Relaxed structures from a DFT study of SiCl2CH3 adsorbed on Si-terminated tetragonal MoSi2(112)

They can include metastable forms and reference structures, such as a clean host or a free molecule. Learned potentials proposed many of the starting structures, and made any amorphous part.

A slab (CCl2H3Mo24Si61), relaxed in rev-vdW-DF2 with the first 48 atoms held:
91
Lattice="12.8556 0 0 -3.222 9.6417 0 0 0 25" pbc="T T F"
Si 3.178 3.18 6
Si 9.606 3.18 6
Si -0.039 6.394 6
Si 6.389 6.394 6
Si 3.172 9.608 6
Si 9.6 9.608 6
Si 5.609 2.397 6.673
Si 12.036 2.397 6.673
Si 2.392 5.611 6.673
Si 8.82 5.611 6.673
Si -0.825 8.825 6.673
Si 5.603 8.825 6.673
Mo 1.581 1.583 7.321
Mo 8.009 1.583 7.321
Mo 4.793 4.797 7.321
Mo 11.22 4.797 7.321
Mo 1.576 8.011 7.321
Mo 8.004 8.011 7.321
Si 3.982 0.769 7.968
Si 10.41 0.769 7.968
Si 0.765 3.983 7.968
Si 7.193 3.983 7.968
Si 3.977 7.197 7.968
Si 10.404 7.197 7.968
Si 3.196 3.199 8.641
Si 9.624 3.199 8.641
Si -0.02 6.413 8.641
Si 6.407 6.413 8.641
Si 3.191 9.627 8.641
Si 9.619 9.627 8.641
Mo 5.597 2.385 9.289
Mo 12.024 2.385 9.289
Mo 2.38 5.599 9.289
Mo 8.808 5.599 9.289
Mo -0.836 8.813 9.289
Mo 5.591 8.813 9.289
Si 1.57 1.571 9.937
Si 7.997 1.571 9.937
Si 4.781 4.785 9.937
Si 11.209 4.785 9.937
Si 1.564 7.999 9.937
Si 7.992 7.999 9.937
Si 4 0.787 10.609
Si 10.428 0.787 10.609
Si 0.784 4.001 10.609
Si 7.212 4.001 10.609
Si 3.995 7.215 10.609
Si 10.423 7.215 10.609
Mo 3.191 3.191 11.263
Mo 9.615 3.189 11.263
Mo -0.027 6.405 11.265
Mo 6.41 6.401 11.256
Mo 3.18 9.624 11.26
Mo 9.613 9.618 11.262
Si 5.605 2.405 11.847
Si 12.032 2.404 11.847
Si 8.816 5.618 11.848
Si -0.823 8.83 11.848
Si 5.607 8.831 11.844
Si 2.396 5.614 11.86
Si 1.592 1.569 12.725
Si 8.016 1.568 12.726
Si 4.791 4.798 12.749
Si 11.229 4.785 12.732
Si 1.594 7.993 12.739
Si 8.013 7.997 12.73
Mo 4.018 7.229 13.138
Mo 4.023 0.81 13.176
Mo 10.45 0.806 13.174
Mo 0.801 4.015 13.159
Mo 7.229 4.018 13.168
Mo -2.408 7.234 13.169
Si 9.643 3.146 13.863
Si 3.192 3.161 13.856
Si 0.02 6.35 13.864
Si 6.419 6.359 13.863
Si 3.213 9.561 13.863
Si 9.639 9.574 13.86
Si -0.59 2.301 14.315
Si 5.816 2.298 14.317
Si 9.027 5.515 14.318
Si -0.619 8.731 14.318
Si 5.773 8.729 14.306
Si 2.613 5.498 14.435
Si 2.681 5.569 16.781
H 2.195 7.962 17.125
Cl 4.699 5.635 17.309
H 0.73 6.963 17.36
Cl 1.903 3.811 17.577
C 1.811 7.025 17.556
H 1.975 7.039 18.643

A slab (CCl2H3Mo24Si61), relaxed in rev-vdW-DF2 with the first 48 atoms held:
91
Lattice="12.8556 0 0 -3.222 9.6417 0 0 0 25" pbc="T T F"
Si 3.178 3.18 6
Si 9.606 3.18 6
Si -0.039 6.394 6
Si 6.389 6.394 6
Si 3.172 9.608 6
Si 9.6 9.608 6
Si 5.609 2.397 6.673
Si 12.036 2.397 6.673
Si 2.392 5.611 6.673
Si 8.82 5.611 6.673
Si -0.825 8.825 6.673
Si 5.603 8.825 6.673
Mo 1.581 1.583 7.321
Mo 8.009 1.583 7.321
Mo 4.793 4.797 7.321
Mo 11.22 4.797 7.321
Mo 1.576 8.011 7.321
Mo 8.004 8.011 7.321
Si 3.982 0.769 7.968
Si 10.41 0.769 7.968
Si 0.765 3.983 7.968
Si 7.193 3.983 7.968
Si 3.977 7.197 7.968
Si 10.404 7.197 7.968
Si 3.196 3.199 8.641
Si 9.624 3.199 8.641
Si -0.02 6.413 8.641
Si 6.407 6.413 8.641
Si 3.191 9.627 8.641
Si 9.619 9.627 8.641
Mo 5.597 2.385 9.289
Mo 12.024 2.385 9.289
Mo 2.38 5.599 9.289
Mo 8.808 5.599 9.289
Mo -0.836 8.813 9.289
Mo 5.591 8.813 9.289
Si 1.57 1.571 9.937
Si 7.997 1.571 9.937
Si 4.781 4.785 9.937
Si 11.209 4.785 9.937
Si 1.564 7.999 9.937
Si 7.992 7.999 9.937
Si 4 0.787 10.609
Si 10.428 0.787 10.609
Si 0.784 4.001 10.609
Si 7.212 4.001 10.609
Si 3.995 7.215 10.609
Si 10.423 7.215 10.609
Mo 3.189 3.189 11.264
Mo 9.627 3.187 11.256
Mo -0.026 6.404 11.261
Mo 6.396 6.41 11.261
Mo 3.185 9.619 11.265
Mo 9.61 9.617 11.263
Si 12.033 2.404 11.848
Si 2.393 5.617 11.847
Si 8.825 5.616 11.844
Si -0.829 8.831 11.848
Si 5.599 8.833 11.847
Si 5.613 2.4 11.858
Si 1.59 1.57 12.731
Si 4.811 4.778 12.741
Si 11.228 4.784 12.732
Si 1.586 7.997 12.727
Si 8.01 7.995 12.723
Si 8.01 1.584 12.751
Mo 7.236 4.015 13.134
Mo 4.016 0.801 13.163
Mo 10.446 0.804 13.168
Mo 0.809 4.02 13.169
Mo -2.412 7.233 13.174
Mo 4.017 7.238 13.176
Si 3.235 3.137 13.861
Si 9.636 3.149 13.864
Si 6.427 6.343 13.869
Si 0 6.359 13.859
Si 3.189 9.596 13.856
Si 9.637 9.574 13.862
Si -0.613 2.301 14.318
Si 2.61 5.51 14.316
Si 8.976 5.524 14.308
Si -0.6 8.727 14.317
Si 5.815 8.721 14.315
Si 5.818 2.304 14.43
Si 5.824 2.435 16.77
Cl 5.141 4.336 17.291
H 3.77 1.236 17.415
Cl 7.815 2.296 17.373
H 5.193 0.155 17.467
C 4.829 1.167 17.705
H 4.917 1.333 18.788

A slab (CCl2H3Mo24Si61), relaxed in rev-vdW-DF2 with the first 48 atoms held:
91
Lattice="12.8556 0 0 -3.222 9.6417 0 0 0 25" pbc="T T F"
Si 3.178 3.18 6
Si 9.606 3.18 6
Si -0.039 6.394 6
Si 6.389 6.394 6
Si 3.172 9.608 6
Si 9.6 9.608 6
Si 5.609 2.397 6.673
Si 12.036 2.397 6.673
Si 2.392 5.611 6.673
Si 8.82 5.611 6.673
Si -0.825 8.825 6.673
Si 5.603 8.825 6.673
Mo 1.581 1.583 7.321
Mo 8.009 1.583 7.321
Mo 4.793 4.797 7.321
Mo 11.22 4.797 7.321
Mo 1.576 8.011 7.321
Mo 8.004 8.011 7.321
Si 3.982 0.769 7.968
Si 10.41 0.769 7.968
Si 0.765 3.983 7.968
Si 7.193 3.983 7.968
Si 3.977 7.197 7.968
Si 10.404 7.197 7.968
Si 3.196 3.199 8.641
Si 9.624 3.199 8.641
Si -0.02 6.413 8.641
Si 6.407 6.413 8.641
Si 3.191 9.627 8.641
Si 9.619 9.627 8.641
Mo 5.597 2.385 9.289
Mo 12.024 2.385 9.289
Mo 2.38 5.599 9.289
Mo 8.808 5.599 9.289
Mo -0.836 8.813 9.289
Mo 5.591 8.813 9.289
Si 1.57 1.571 9.937
Si 7.997 1.571 9.937
Si 4.781 4.785 9.937
Si 11.209 4.785 9.937
Si 1.564 7.999 9.937
Si 7.992 7.999 9.937
Si 4 0.787 10.609
Si 10.428 0.787 10.609
Si 0.784 4.001 10.609
Si 7.212 4.001 10.609
Si 3.995 7.215 10.609
Si 10.423 7.215 10.609
Mo 3.199 3.187 11.256
Mo 9.618 3.191 11.266
Mo -0.031 6.41 11.26
Mo 6.402 6.404 11.262
Mo 3.182 9.617 11.263
Mo 9.613 9.619 11.263
Si 5.605 2.404 11.848
Si 2.396 5.617 11.844
Si 8.822 5.616 11.848
Si -0.829 8.833 11.847
Si 5.599 8.831 11.847
Si 12.041 2.4 11.86
Si 1.58 1.584 12.75
Si 8.018 1.571 12.732
Si 4.802 4.783 12.73
Si 11.239 4.779 12.739
Si 1.583 7.996 12.726
Si 8.014 7.997 12.725
Mo 0.807 4.015 13.138
Mo 4.018 0.804 13.168
Mo 10.445 0.801 13.159
Mo 7.237 4.02 13.169
Mo -2.41 7.237 13.176
Mo 4.017 7.234 13.174
Si 3.208 3.146 13.863
Si 9.665 3.137 13.864
Si 0.002 6.347 13.863
Si 6.428 6.361 13.86
Si 3.21 9.574 13.863
Si 9.615 9.59 13.856
Si 5.815 2.301 14.318
Si 2.562 5.515 14.306
Si 9.024 5.519 14.318
Si -0.617 8.726 14.317
Si 5.831 8.73 14.315
Si -0.601 2.286 14.435
Si -0.525 2.38 16.779
H -0.902 4.797 17.085
Cl 1.496 2.365 17.3
H 10.446 3.87 17.343
C 11.53 3.885 17.534
Cl 11.478 0.67 17.604
H -1.156 3.91 18.62

A slab (CCl2H3Mo24Si61), relaxed in rev-vdW-DF2 with the first 48 atoms held:
91
Lattice="12.8556 0 0 -3.222 9.6417 0 0 0 25" pbc="T T F"
Si 3.178 3.18 6
Si 9.606 3.18 6
Si -0.039 6.394 6
Si 6.389 6.394 6
Si 3.172 9.608 6
Si 9.6 9.608 6
Si 5.609 2.397 6.673
Si 12.036 2.397 6.673
Si 2.392 5.611 6.673
Si 8.82 5.611 6.673
Si -0.825 8.825 6.673
Si 5.603 8.825 6.673
Mo 1.581 1.583 7.321
Mo 8.009 1.583 7.321
Mo 4.793 4.797 7.321
Mo 11.22 4.797 7.321
Mo 1.576 8.011 7.321
Mo 8.004 8.011 7.321
Si 3.982 0.769 7.968
Si 10.41 0.769 7.968
Si 0.765 3.983 7.968
Si 7.193 3.983 7.968
Si 3.977 7.197 7.968
Si 10.404 7.197 7.968
Si 3.196 3.199 8.641
Si 9.624 3.199 8.641
Si -0.02 6.413 8.641
Si 6.407 6.413 8.641
Si 3.191 9.627 8.641
Si 9.619 9.627 8.641
Mo 5.597 2.385 9.289
Mo 12.024 2.385 9.289
Mo 2.38 5.599 9.289
Mo 8.808 5.599 9.289
Mo -0.836 8.813 9.289
Mo 5.591 8.813 9.289
Si 1.57 1.571 9.937
Si 7.997 1.571 9.937
Si 4.781 4.785 9.937
Si 11.209 4.785 9.937
Si 1.564 7.999 9.937
Si 7.992 7.999 9.937
Si 4 0.787 10.609
Si 10.428 0.787 10.609
Si 0.784 4.001 10.609
Si 7.212 4.001 10.609
Si 3.995 7.215 10.609
Si 10.423 7.215 10.609
Mo 3.188 3.189 11.263
Mo 9.618 3.192 11.264
Mo -0.018 6.401 11.256
Mo 6.401 6.403 11.264
Mo 3.185 9.618 11.261
Mo 9.608 9.624 11.261
Si 5.605 2.403 11.848
Si 12.032 2.405 11.847
Si 2.388 5.618 11.848
Si -0.819 8.83 11.844
Si 5.604 8.831 11.847
Si 8.824 5.613 11.858
Si 1.588 1.567 12.723
Si 8.019 1.569 12.726
Si 4.801 4.784 12.73
Si 1.585 7.997 12.732
Si 8.022 7.992 12.74
Si 11.221 4.798 12.751
Mo -2.409 7.229 13.135
Mo 4.022 0.805 13.174
Mo 10.451 0.811 13.176
Mo 0.802 4.018 13.169
Mo 7.227 4.015 13.163
Mo 4.021 7.234 13.169
Si 3.215 3.145 13.862
Si 9.623 3.167 13.854
Si 6.448 6.349 13.862
Si -0.007 6.362 13.864
Si 3.212 9.572 13.859
Si 9.639 9.556 13.869
Si -0.603 2.29 14.315
Si 5.836 2.297 14.317
Si 2.603 5.513 14.318
Si -0.665 8.735 14.308
Si 5.826 8.72 14.315
Si 9.034 5.514 14.431
Si 9.059 5.621 16.772
Cl 8.332 7.497 17.326
H 8.495 3.316 17.441
H 7.045 4.36 17.432
Cl -1.796 5.526 17.354
C 8.11 4.314 17.703
H 8.213 4.463 18.787

A slab (CCl2H3Mo24Si61), relaxed in rev-vdW-DF2 with the first 48 atoms held:
91
Lattice="12.8556 0 0 -3.222 9.6417 0 0 0 25" pbc="T T F"
Si 3.178 3.18 6
Si 9.606 3.18 6
Si -0.039 6.394 6
Si 6.389 6.394 6
Si 3.172 9.608 6
Si 9.6 9.608 6
Si 5.609 2.397 6.673
Si 12.036 2.397 6.673
Si 2.392 5.611 6.673
Si 8.82 5.611 6.673
Si -0.825 8.825 6.673
Si 5.603 8.825 6.673
Mo 1.581 1.583 7.321
Mo 8.009 1.583 7.321
Mo 4.793 4.797 7.321
Mo 11.22 4.797 7.321
Mo 1.576 8.011 7.321
Mo 8.004 8.011 7.321
Si 3.982 0.769 7.968
Si 10.41 0.769 7.968
Si 0.765 3.983 7.968
Si 7.193 3.983 7.968
Si 3.977 7.197 7.968
Si 10.404 7.197 7.968
Si 3.196 3.199 8.641
Si 9.624 3.199 8.641
Si -0.02 6.413 8.641
Si 6.407 6.413 8.641
Si 3.191 9.627 8.641
Si 9.619 9.627 8.641
Mo 5.597 2.385 9.289
Mo 12.024 2.385 9.289
Mo 2.38 5.599 9.289
Mo 8.808 5.599 9.289
Mo -0.836 8.813 9.289
Mo 5.591 8.813 9.289
Si 1.57 1.571 9.937
Si 7.997 1.571 9.937
Si 4.781 4.785 9.937
Si 11.209 4.785 9.937
Si 1.564 7.999 9.937
Si 7.992 7.999 9.937
Si 4 0.787 10.609
Si 10.428 0.787 10.609
Si 0.784 4.001 10.609
Si 7.212 4.001 10.609
Si 3.995 7.215 10.609
Si 10.423 7.215 10.609
Mo 3.192 3.197 11.26
Mo 9.613 3.192 11.262
Mo -0.03 6.404 11.26
Mo 6.395 6.407 11.262
Mo 3.186 9.603 11.256
Mo 9.619 9.615 11.256
Si 5.61 2.404 11.846
Si 12.043 2.406 11.838
Si 8.817 5.613 11.845
Si -0.828 8.838 11.846
Si 2.4 5.618 11.866
Si 5.588 8.816 11.944
Si 1.591 1.57 12.741
Si 8.027 1.554 12.736
Si 4.798 4.782 12.749
Si 11.225 4.773 12.72
Si 1.586 7.992 12.739
Si 8.033 8.024 12.667
Mo 10.473 0.813 13.145
Mo 0.798 4.022 13.147
Mo 4.022 0.81 13.161
Mo 7.24 4.022 13.173
Mo -2.417 7.236 13.172
Mo 3.998 7.216 13.264
Si 3.211 3.168 13.847
Si -0.001 6.347 13.848
Si 6.434 6.369 13.823
Si 3.195 9.579 13.844
Si 9.642 3.116 13.871
Si 9.641 9.573 13.863
Si -0.61 2.313 14.29
Si 5.839 2.289 14.316
Si 9.08 5.475 14.307
Si -0.573 8.707 14.312
Si 2.538 5.49 14.49
Si 6.083 8.727 14.538
Si 4.512 7.58 15.791
Cl 2.126 5.301 16.567
H 6.09 5.8 16.592
Cl 3.192 8.768 16.945
C 5.327 6.441 17.058
H 4.578 5.799 17.537
H 5.805 7.067 17.826
